Relaxed structures: Fm-3m Co2MnSi(111) on P-6m2 NbN(10-10)

3 cells of Co2MnSi(111) on 5 of NbN(10-10), with [10-1] along [1-213]; the film is strained by +4.9% and +0.1% in the plane and −2.7% along its normal. The learned potential PET-MAD placed the film on the substrate, for up to three pairs of terminations. DFT then relaxed up to 6 Å on each side of the interface, with the rest of the substrate held and the rest of the film rigid, and the same atoms of each slab alone.

The interface (24 Co, 12 Mn, 25 N, 25 Nb and 12 Si atoms), relaxed in r2SCAN+rVV10:
98
Lattice="2.8728 2.9481 0 -8.6183 5.8961 0 0 0 38.4" pbc="T T F"
Nb -2.873 2.946 7.093
Nb 0 2.946 7.093
Nb 2.872 2.946 7.093
Nb -5.746 5.895 7.093
Nb -2.873 5.895 7.093
N -1.439 1.471 7.935
N 1.434 1.471 7.935
N -4.311 4.419 7.935
N -1.439 4.419 7.935
N -4.311 7.367 7.935
Nb -0.001 1.473 9.619
Nb -5.747 4.421 9.619
Nb -2.874 4.421 9.619
Nb -0.001 4.421 9.619
Nb -5.747 7.369 9.619
N -1.439 2.947 10.48
N 1.434 2.947 10.48
N -7.185 5.895 10.48
N -4.312 5.895 10.48
N -1.439 5.895 10.48
Nb 0 0 12.184
Nb -2.873 2.948 12.184
Nb 0 2.948 12.184
Nb -5.745 5.896 12.184
Nb -2.873 5.896 12.184
N -1.436 1.474 13.035
N 1.436 1.474 13.035
N -4.309 4.422 13.035
N -1.436 4.422 13.035
N -4.309 7.37 13.035
Nb 0.002 1.477 14.732
Nb -5.743 4.423 14.746
Nb -2.877 4.418 14.745
Nb -0.005 4.421 14.738
Nb -5.74 7.375 14.739
N -1.452 2.936 15.582
N 1.446 2.958 15.578
N -7.17 5.904 15.586
N -4.301 5.894 15.608
N -1.448 5.896 15.6
Nb 0.02 0.028 17.284
Nb -2.893 2.909 17.316
Nb -0.011 2.941 17.286
Nb -5.733 5.929 17.318
Nb -2.879 5.883 17.32
N 1.455 1.528 17.924
N -1.464 4.383 17.901
N -1.401 1.444 18.05
N -4.266 7.41 18.009
N -4.37 4.383 18.095
Mn 1.383 2.282 19.69
Mn -1.886 4.095 19.704
Mn -6.064 4.561 19.663
Co -0.963 1.829 20.028
Co -4.142 3.29 20.313
Co -5.381 6.879 20.509
Si -7.603 6.192 21.229
Si 0.049 4.318 21.332
Si -3.672 5.439 21.25
Co 1.677 2.679 22.001
Co -2.129 3.704 22.023
Co -5.924 4.688 22.047
Mn -0.557 2.004 22.707
Mn -4.342 3.037 22.79
Mn -5.315 6.955 22.836
Co 0.099 4.287 23.601
Co -3.704 5.303 23.59
Co -7.557 6.284 23.579
Si 1.704 2.668 24.405
Si -2.124 3.642 24.417
Si -5.946 4.642 24.414
Co -0.526 2.004 25.203
Co -4.356 2.986 25.203
Co -5.314 6.917 25.203
Mn 0.113 4.297 25.985
Mn -3.717 5.279 25.985
Mn -7.548 6.262 25.985
Co 1.709 2.659 26.768
Co -2.122 3.642 26.768
Co -5.952 4.624 26.768
Si -0.526 2.004 27.55
Si -4.356 2.986 27.55
Si -5.314 6.917 27.55
Co 0.113 4.297 28.333
Co -3.717 5.279 28.333
Co -7.548 6.262 28.333
Mn 1.709 2.659 29.115
Mn -2.122 3.642 29.115
Mn -5.952 4.624 29.115
Co -0.526 2.004 29.898
Co -4.356 2.986 29.898
Co -5.314 6.917 29.898
Si 0.113 4.297 30.68
Si -3.717 5.279 30.68
Si -7.548 6.262 30.68
Co 1.709 2.659 31.463
Co -2.122 3.642 31.463
Co -5.952 4.624 31.463

The strained slab of Fm-3m Co2MnSi(111) alone (24 Co, 12 Mn and 12 Si atoms), relaxed in r2SCAN+rVV10:
48
Lattice="2.8728 2.9481 0 -8.6183 5.8961 0 0 0 25.6" pbc="T T F"
Mn 1.653 2.86 6.734
Mn -2.178 3.843 6.734
Mn -6.008 4.825 6.734
Co -0.571 2.16 7.641
Co -4.402 3.143 7.641
Co -5.359 7.074 7.641
Si 0.069 4.447 8.425
Si -3.761 5.429 8.425
Si -7.592 6.412 8.425
Co 1.67 2.806 9.185
Co -2.16 3.788 9.185
Co -5.99 4.771 9.185
Mn -0.561 2.132 10.014
Mn -4.391 3.115 10.014
Mn -5.349 7.046 10.014
Co 0.08 4.407 10.795
Co -3.751 5.389 10.795
Co -7.581 6.372 10.795
Si 1.678 2.766 11.584
Si -2.152 3.749 11.584
Si -5.982 4.731 11.584
Co -0.554 2.104 12.409
Co -4.385 3.087 12.409
Co -5.342 7.017 12.409
Mn 0.084 4.397 13.191
Mn -3.746 5.38 13.191
Mn -7.577 6.362 13.191
Co 1.68 2.759 13.974
Co -2.15 3.742 13.974
Co -5.981 4.724 13.974
Si -0.554 2.104 14.756
Si -4.385 3.087 14.756
Si -5.342 7.017 14.756
Co 0.084 4.397 15.539
Co -3.746 5.38 15.539
Co -7.577 6.362 15.539
Mn 1.68 2.759 16.321
Mn -2.15 3.742 16.321
Mn -5.981 4.724 16.321
Co -0.554 2.104 17.104
Co -4.385 3.087 17.104
Co -5.342 7.017 17.104
Si 0.084 4.397 17.886
Si -3.746 5.38 17.886
Si -7.577 6.362 17.886
Co 1.68 2.759 18.669
Co -2.15 3.742 18.669
Co -5.981 4.724 18.669

The interface (24 Co, 12 Mn, 25 N, 25 Nb and 12 Si atoms), relaxed in r2SCAN+rVV10:
98
Lattice="2.8728 2.9481 0 -8.6183 5.8961 0 0 0 38.4" pbc="T T F"
Nb -2.873 2.946 7.14
Nb 0 2.946 7.14
Nb 2.872 2.946 7.14
Nb -5.746 5.895 7.14
Nb -2.873 5.895 7.14
N -1.439 1.471 7.982
N 1.434 1.471 7.982
N -4.311 4.419 7.982
N -1.439 4.419 7.982
N -4.311 7.367 7.982
Nb -0.001 1.473 9.666
Nb -5.747 4.421 9.666
Nb -2.874 4.421 9.666
Nb -0.001 4.421 9.666
Nb -5.747 7.369 9.666
N -1.439 2.947 10.527
N 1.434 2.947 10.527
N -7.185 5.895 10.527
N -4.312 5.895 10.527
N -1.439 5.895 10.527
Nb 0 0 12.231
Nb -2.873 2.948 12.231
Nb 0 2.948 12.231
Nb -5.745 5.896 12.231
Nb -2.873 5.896 12.231
N -1.436 1.474 13.082
N 1.436 1.474 13.082
N -4.309 4.422 13.082
N -1.436 4.422 13.082
N -4.309 7.37 13.082
Nb 0.004 1.473 14.793
Nb -5.743 4.431 14.792
Nb -2.878 4.415 14.785
Nb -0.007 4.409 14.783
Nb -5.739 7.383 14.799
N -1.461 2.927 15.621
N 1.445 2.954 15.642
N -7.159 5.917 15.65
N -4.301 5.889 15.649
N -1.45 5.89 15.64
Nb -2.883 2.903 17.345
Nb -0.013 2.942 17.337
Nb 0.018 0.034 17.389
Nb -5.728 5.922 17.369
Nb -2.862 5.875 17.361
N -1.514 4.368 18.017
N -4.305 7.392 17.968
N -1.452 1.45 18.14
N 1.488 1.562 18.121
N -4.232 4.358 18.139
Co -2.717 4.312 19.525
Co 1.146 3.003 19.564
Co -6.728 4.903 19.648
Mn -1.2 2.361 20.046
Mn -4.875 3.56 20.173
Mn -6.064 7.179 20.188
Co 0.388 0.683 21.015
Co -0.529 4.657 20.962
Co -4.281 5.73 21.038
Si 1.037 3 21.8
Si -2.733 3.995 21.782
Si -6.559 5.022 21.888
Co -1.171 2.368 22.541
Co -2.092 6.31 22.58
Co -5.952 7.28 22.602
Mn -0.514 4.638 23.345
Mn 0.423 0.715 23.368
Mn -4.33 5.631 23.378
Co 1.072 2.983 24.146
Co -2.741 3.964 24.138
Co -6.577 4.954 24.168
Si -1.154 2.32 24.975
Si -2.111 6.251 24.975
Si -5.941 7.234 24.975
Co 0.442 0.682 25.757
Co -0.515 4.613 25.757
Co -4.345 5.596 25.757
Mn 1.081 2.975 26.54
Mn -2.749 3.958 26.54
Mn -6.58 4.941 26.54
Co -1.154 2.32 27.322
Co -2.111 6.251 27.322
Co -5.941 7.234 27.322
Si 0.442 0.682 28.105
Si -0.515 4.613 28.105
Si -4.345 5.596 28.105
Co 1.081 2.975 28.887
Co -2.749 3.958 28.887
Co -6.58 4.941 28.887
Mn -1.154 2.32 29.67
Mn -2.111 6.251 29.67
Mn -5.941 7.234 29.67
Co 0.442 0.682 30.452
Co -0.515 4.613 30.452
Co -4.345 5.596 30.452
Si 1.081 2.975 31.235
Si -2.749 3.958 31.235
Si -6.58 4.941 31.235

The strained slab of Fm-3m Co2MnSi(111) alone (24 Co, 12 Mn and 12 Si atoms), relaxed in r2SCAN+rVV10:
48
Lattice="2.8728 2.9481 0 -8.6183 5.8961 0 0 0 25.6" pbc="T T F"
Co 1.109 3.258 6.928
Co -2.721 4.24 6.928
Co -6.551 5.223 6.928
Mn -1.12 2.577 7.678
Mn -4.95 3.56 7.678
Mn -5.908 7.491 7.678
Co 0.479 0.922 8.384
Co -0.478 4.853 8.384
Co -4.309 5.835 8.384
Si 1.12 3.22 9.213
Si -2.71 4.203 9.213
Si -6.541 5.186 9.213
Co -1.113 2.567 10.052
Co -4.943 3.55 10.052
Co -5.901 7.481 10.052
Mn 0.486 0.914 10.782
Mn -0.472 4.845 10.782
Mn -4.302 5.828 10.782
Co 1.124 3.193 11.583
Co -2.706 4.176 11.583
Co -6.536 5.159 11.583
Si -1.109 2.534 12.409
Si -4.939 3.517 12.409
Si -5.897 7.448 12.409
Co 0.487 0.897 13.191
Co -0.47 4.827 13.191
Co -4.301 5.81 13.191
Mn 1.126 3.189 13.974
Mn -2.705 4.172 13.974
Mn -6.535 5.155 13.974
Co -1.109 2.534 14.756
Co -4.939 3.517 14.756
Co -5.897 7.448 14.756
Si 0.487 0.897 15.539
Si -0.47 4.827 15.539
Si -4.301 5.81 15.539
Co 1.126 3.189 16.321
Co -2.705 4.172 16.321
Co -6.535 5.155 16.321
Mn -1.109 2.534 17.104
Mn -4.939 3.517 17.104
Mn -5.897 7.448 17.104
Co 0.487 0.897 17.886
Co -0.47 4.827 17.886
Co -4.301 5.81 17.886
Si 1.126 3.189 18.669
Si -2.705 4.172 18.669
Si -6.535 5.155 18.669
